Relaxed structures: Ra2TeF2

In Ra2TeF2, one Te atom in 5 was replaced by As or Sb. All runs used one cell of 25 atoms, in which the atoms and the lattice relaxed.

Ra2TeF2 (I4/mmm), relaxed in PBEsol (VASP):
{"group": "I4/mmm", "cell": {"a": 4.433, "c": 14.263}, "sites": [["F", "4d", 0, 0.5, 0.25], ["Ra", "4e", 0, 0, 0.3587], ["Te", "2a", 0, 0, 0]]}

Ra2TeF2 (I4/mmm), relaxed in LDA (our DFT code):
{"group": "I4/mmm", "cell": {"a": 4.385, "c": 14.024}, "sites": [["F", "4d", 0, 0.5, 0.25], ["Ra", "4e", 0, 0, 0.3585], ["Te", "2a", 0, 0, 0]]}

Ra2TeF2 (I4/mmm), relaxed in BEEF-vdW (VASP):
{"group": "I4/mmm", "cell": {"a": 4.552, "c": 14.706}, "sites": [["F", "4d", 0, 0.5, 0.25], ["Ra", "4e", 0, 0, 0.3582], ["Te", "2a", 0, 0, 0]]}

Ra2TeF2 (I4/mmm), relaxed in r2SCAN+D3(BJ)-ATM (our DFT code):
{"group": "I4/mmm", "cell": {"a": 4.488, "c": 14.347}, "sites": [["F", "4d", 0, 0.5, 0.25], ["Ra", "4e", 0, 0, 0.358], ["Te", "2a", 0, 0, 0]]}

Ra2TeF2 (I4/mmm), relaxed in HSEsol (our DFT code):
{"group": "I4/mmm", "cell": {"a": 4.433, "c": 14.259}, "sites": [["F", "4d", 0, 0.5, 0.25], ["Ra", "4e", 0, 0, 0.3582], ["Te", "2a", 0, 0, 0]]}

As substituting for Te in Ra2TeF2 (I4/mmm), 1 in 5, spin-polarized, relaxed in r2SCAN (our DFT code) (doubtful: the cell's symmetry or starting geometry may have kept it from a lower structure):
{"group": "I4/m", "cell": {"a": 9.998, "c": 14.509}, "sites": [["As", "2a", 0, 0, 0], ["F", "4d", 0, 0.5, 0.25], ["F", "16i", 0.101, 0.7996, 0.252], ["Ra", "4e", 0, 0, 0.3582], ["Ra", "16i", 0.0977, 0.2971, 0.142], ["Te", "8h", 0.1027, 0.3004, 0.5]]}

As substituting for Te in Ra2TeF2 (I4/mmm), 1 in 5, spin-polarized, relaxed in PBEsol (VASP) (doubtful: the cell's symmetry or starting geometry may have kept it from a lower structure):
{"group": "I4/m", "cell": {"a": 9.832, "c": 14.366}, "sites": [["As", "2a", 0, 0, 0], ["F", "4d", 0, 0.5, 0.25], ["F", "16i", 0.1012, 0.7995, 0.2521], ["Ra", "4e", 0, 0, 0.3591], ["Ra", "16i", 0.0976, 0.2968, 0.1409], ["Te", "8h", 0.1022, 0.3002, 0.5]]}

As substituting for Te in Ra2TeF2 (I4/mmm), 1 in 5, spin-polarized, relaxed in LDA (our DFT code) (doubtful: the cell's symmetry or starting geometry may have kept it from a lower structure):
{"group": "I4/m", "cell": {"a": 9.725, "c": 14.13}, "sites": [["As", "2a", 0, 0, 0], ["F", "4d", 0, 0.5, 0.25], ["F", "16i", 0.1013, 0.7996, 0.2521], ["Ra", "4e", 0, 0, 0.3592], ["Ra", "16i", 0.0972, 0.2966, 0.1411], ["Te", "8h", 0.102, 0.3003, 0.5]]}

As substituting for Te in Ra2TeF2 (I4/mmm), 1 in 5, spin-polarized, relaxed in BEEF-vdW (VASP) (doubtful: the cell's symmetry or starting geometry may have kept it from a lower structure):
{"group": "I4/m", "cell": {"a": 10.108, "c": 14.792}, "sites": [["As", "2a", 0, 0, 0], ["F", "4d", 0, 0.5, 0.25], ["F", "16i", 0.1009, 0.7999, 0.252], ["Ra", "4e", 0, 0, 0.3589], ["Ra", "16i", 0.0974, 0.2969, 0.1416], ["Te", "8h", 0.1035, 0.3006, 0.5]]}

As substituting for Te in Ra2TeF2 (I4/mmm), 1 in 5, spin-polarized, relaxed in r2SCAN+D3(BJ)-ATM (our DFT code) (doubtful: the cell's symmetry or starting geometry may have kept it from a lower structure):
{"group": "I4/m", "cell": {"a": 9.957, "c": 14.445}, "sites": [["As", "2a", 0, 0, 0], ["F", "4d", 0, 0.5, 0.25], ["F", "16i", 0.101, 0.7997, 0.252], ["Ra", "4e", 0, 0, 0.3587], ["Ra", "16i", 0.0975, 0.2969, 0.1417], ["Te", "8h", 0.1027, 0.3005, 0.5]]}

As substituting for Te in Ra2TeF2 (I4/mmm), 1 in 5, spin-polarized, relaxed in HSE06 (our DFT code) (doubtful: the cell's symmetry or starting geometry may have kept it from a lower structure):
{"group": "I4/m", "cell": {"a": 9.967, "c": 14.578}, "sites": [["As", "2a", 0, 0, 0], ["F", "4d", 0, 0.5, 0.25], ["F", "16i", 0.1008, 0.7999, 0.2518], ["Ra", "4e", 0, 0, 0.3584], ["Ra", "16i", 0.0977, 0.2972, 0.1419], ["Te", "8h", 0.1037, 0.3006, 0.5]]}

As substituting for Te in Ra2TeF2 (I4/mmm), 1 in 5, spin-polarized, relaxed in HSEsol (our DFT code) (doubtful: the cell's symmetry or starting geometry may have kept it from a lower structure):
{"group": "I4/m", "cell": {"a": 9.841, "c": 14.348}, "sites": [["As", "2a", 0, 0, 0], ["F", "4d", 0, 0.5, 0.25], ["F", "16i", 0.101, 0.7998, 0.2518], ["Ra", "4e", 0, 0, 0.3587], ["Ra", "16i", 0.0977, 0.2971, 0.1415], ["Te", "8h", 0.1031, 0.3003, 0.5]]}

Sb substituting for Te in Ra2TeF2 (I4/mmm), 1 in 5, spin-polarized, relaxed in r2SCAN (our DFT code) (doubtful: the cell's symmetry or starting geometry may have kept it from a lower structure):
{"group": "I4/m", "cell": {"a": 10.062, "c": 14.554}, "sites": [["F", "4d", 0, 0.5, 0.25], ["F", "16i", 0.1006, 0.7996, 0.2513], ["Ra", "4e", 0, 0, 0.3568], ["Ra", "16i", 0.0992, 0.2995, 0.1433], ["Sb", "2a", 0, 0, 0], ["Te", "8h", 0.1028, 0.3002, 0.5]]}

Sb substituting for Te in Ra2TeF2 (I4/mmm), 1 in 5, spin-polarized, relaxed in PBEsol (VASP) (doubtful: the cell's symmetry or starting geometry may have kept it from a lower structure):
{"group": "I4/m", "cell": {"a": 9.895, "c": 14.413}, "sites": [["F", "4d", 0, 0.5, 0.25], ["F", "16i", 0.1007, 0.7995, 0.2512], ["Ra", "4e", 0, 0, 0.3576], ["Ra", "16i", 0.0991, 0.2994, 0.1422], ["Sb", "2a", 0, 0, 0], ["Te", "8h", 0.1024, 0.2999, 0.5]]}

Sb substituting for Te in Ra2TeF2 (I4/mmm), 1 in 5, spin-polarized, relaxed in LDA (our DFT code) (doubtful: the cell's symmetry or starting geometry may have kept it from a lower structure):
{"group": "I4/m", "cell": {"a": 9.788, "c": 14.169}, "sites": [["F", "4d", 0, 0.5, 0.25], ["F", "16i", 0.1008, 0.7996, 0.2512], ["Ra", "4e", 0, 0, 0.3574], ["Ra", "16i", 0.0991, 0.2994, 0.1424], ["Sb", "2a", 0, 0, 0], ["Te", "8h", 0.1023, 0.3, 0.5]]}

Sb substituting for Te in Ra2TeF2 (I4/mmm), 1 in 5, spin-polarized, relaxed in BEEF-vdW (VASP) (doubtful: the cell's symmetry or starting geometry may have kept it from a lower structure):
{"group": "I4/m", "cell": {"a": 10.169, "c": 14.839}, "sites": [["F", "4d", 0, 0.5, 0.25], ["F", "16i", 0.1006, 0.7997, 0.2515], ["Ra", "4e", 0, 0, 0.3574], ["Ra", "16i", 0.0991, 0.2992, 0.1427], ["Sb", "2a", 0, 0, 0], ["Te", "8h", 0.1032, 0.3002, 0.5]]}

Sb substituting for Te in Ra2TeF2 (I4/mmm), 1 in 5, spin-polarized, relaxed in r2SCAN+D3(BJ)-ATM (our DFT code) (doubtful: the cell's symmetry or starting geometry may have kept it from a lower structure):
{"group": "I4/m", "cell": {"a": 10.023, "c": 14.484}, "sites": [["F", "4d", 0, 0.5, 0.25], ["F", "16i", 0.1006, 0.7996, 0.2512], ["Ra", "4e", 0, 0, 0.3571], ["Ra", "16i", 0.0992, 0.2995, 0.1429], ["Sb", "2a", 0, 0, 0], ["Te", "8h", 0.1026, 0.3002, 0.5]]}

Sb substituting for Te in Ra2TeF2 (I4/mmm), 1 in 5, spin-polarized, relaxed in HSE06 (our DFT code) (doubtful: the cell's symmetry or starting geometry may have kept it from a lower structure):
{"group": "I4/m", "cell": {"a": 10.027, "c": 14.629}, "sites": [["F", "4d", 0, 0.5, 0.25], ["F", "16i", 0.1005, 0.7996, 0.2513], ["Ra", "4e", 0, 0, 0.3569], ["Ra", "16i", 0.0994, 0.2996, 0.1431], ["Sb", "2a", 0, 0, 0], ["Te", "8h", 0.1037, 0.3003, 0.5]]}

Sb substituting for Te in Ra2TeF2 (I4/mmm), 1 in 5, spin-polarized, relaxed in HSEsol (our DFT code) (doubtful: the cell's symmetry or starting geometry may have kept it from a lower structure):
{"group": "I4/m", "cell": {"a": 9.901, "c": 14.399}, "sites": [["F", "4d", 0, 0.5, 0.25], ["F", "16i", 0.1005, 0.7996, 0.2511], ["Ra", "4e", 0, 0, 0.3571], ["Ra", "16i", 0.0994, 0.2996, 0.1427], ["Sb", "2a", 0, 0, 0], ["Te", "8h", 0.1033, 0.3001, 0.5]]}
